Relaxed structures: P4/nmm ThOSe(001) on Pm-3m SrTiO3(100)

1 cell of ThOSe(001) on 1 of SrTiO3(100), with [010] along [010]; the film is strained by −3.2% and −3.2% in the plane and +3.9% along its normal. The learned potential PET-MAD placed the film on the substrate, for up to three pairs of terminations. DFT then relaxed up to 6 Å on each side of the interface, with the rest of the substrate held and the rest of the film rigid, and the same atoms of each slab alone.

The interface (23 O, 8 Se, 5 Sr, 8 Th and 5 Ti atoms), relaxed in r2SCAN+rVV10:
49
Lattice="3.902 0 0 0 3.902 0 0 0 61.44" pbc="T T F"
O 1.989 0.035 6.881
O 0.046 1.979 6.887
Ti 1.89 1.905 6.975
Sr 3.867 3.886 8.715
O 1.97 1.957 8.815
O 1.979 0.001 10.766
Ti 1.908 1.948 10.783
O 0.022 1.952 10.765
Sr 0 0 12.705
O 1.951 1.951 12.705
O 1.951 0 14.656
O 0 1.951 14.656
Ti 1.951 1.951 14.656
Sr 0 0 16.607
O 1.951 1.951 16.607
O 1.951 0 18.558
O 0 1.951 18.558
Ti 1.951 1.951 18.558
Sr 0 0 20.463
O 1.951 1.952 20.49
O 1.951 0.001 22.444
O 0.001 1.952 22.444
Ti 1.951 1.951 22.504
Sr 3.901 0 24.185
O 1.952 1.953 24.407
Se 0.012 0.014 27.328
Th 1.963 1.965 28.637
O 1.962 0.014 30.006
O 0.012 1.964 30.006
Th 0.011 0.014 31.388
Se 1.962 1.965 32.665
Se 0.011 0.014 34.672
Th 1.962 1.965 35.95
O 1.962 0.014 37.327
O 0.011 1.965 37.329
Th 0.011 0.014 38.704
Se 1.962 1.965 39.981
Se 0.011 0.014 41.988
Th 1.962 1.965 43.266
O 1.962 0.014 44.642
O 0.011 1.965 44.645
Th 0.011 0.014 46.02
Se 1.962 1.965 47.297
Se 0.011 0.014 49.303
Th 1.962 1.966 50.559
O 1.965 0.015 51.94
O 0.014 1.965 51.941
Th 0.009 0.013 53.287
Se 1.961 1.966 54.632

The strained slab of P4/nmm ThOSe(001) alone (8 O, 8 Se and 8 Th atoms), relaxed in r2SCAN+rVV10:
24
Lattice="3.902 0 0 0 3.902 0 0 0 40.32" pbc="T T F"
Se 0.011 0.014 6.442
Th 1.962 1.965 7.806
O 1.963 0.014 9.181
O 0.011 1.966 9.181
Th 0.012 0.014 10.552
Se 1.963 1.965 11.84
Se 0.012 0.014 13.847
Th 1.962 1.966 15.125
O 1.962 0.015 16.502
O 0.011 1.966 16.504
Th 0.011 0.015 17.879
Se 1.963 1.965 19.156
Se 0.012 0.014 21.163
Th 1.962 1.966 22.441
O 1.962 0.015 23.817
O 0.011 1.966 23.819
Th 0.011 0.015 25.194
Se 1.963 1.965 26.472
Se 0.012 0.014 28.478
Th 1.962 1.966 29.734
O 1.966 0.016 31.115
O 0.015 1.966 31.116
Th 0.01 0.014 32.462
Se 1.962 1.966 33.807

The interface (23 O, 8 Se, 5 Sr, 8 Th and 5 Ti atoms), relaxed in r2SCAN+rVV10:
49
Lattice="3.902 0 0 0 3.902 0 0 0 60.48" pbc="T T F"
O 1.948 1.948 6.518
Sr 0.004 0.002 6.727
Ti 1.952 1.952 8.419
O 3.901 1.949 8.464
O 1.95 3.9 8.463
O 1.95 1.949 10.43
Sr 0.002 0.001 10.472
O 1.951 0 12.365
O 0 1.951 12.365
Ti 1.951 1.951 12.365
Sr 0 0 14.316
O 1.951 1.951 14.316
O 1.951 0 16.267
O 0 1.951 16.267
Ti 1.951 1.951 16.267
Sr 0 0 18.218
O 1.951 1.951 18.218
Ti 1.933 1.933 20.145
O 1.96 0.01 20.155
O 0.009 1.961 20.155
O 1.972 1.974 22.107
Sr 3.877 3.879 22.194
O 1.979 0.044 24.029
Ti 1.889 1.891 23.966
O 0.04 1.982 24.03
Se 2.048 2.067 26.796
Th 0.098 0.119 28.096
O 2.049 0.118 29.47
O 0.097 2.07 29.469
Th 2.049 2.07 30.842
Se 0.099 0.121 32.124
Se 2.05 2.072 34.131
Th 0.099 0.122 35.409
O 2.05 0.122 36.788
O 0.099 2.073 36.786
Th 2.05 2.073 38.163
Se 0.099 0.121 39.44
Se 2.05 2.072 41.447
Th 0.099 0.122 42.725
O 2.05 0.122 44.104
O 0.099 2.073 44.101
Th 2.05 2.073 45.478
Se 0.099 0.121 46.756
Se 2.05 2.072 48.762
Th 0.099 0.122 50.018
O 2.054 0.122 51.4
O 0.102 2.074 51.399
Th 2.048 2.072 52.746
Se 0.098 0.123 54.091
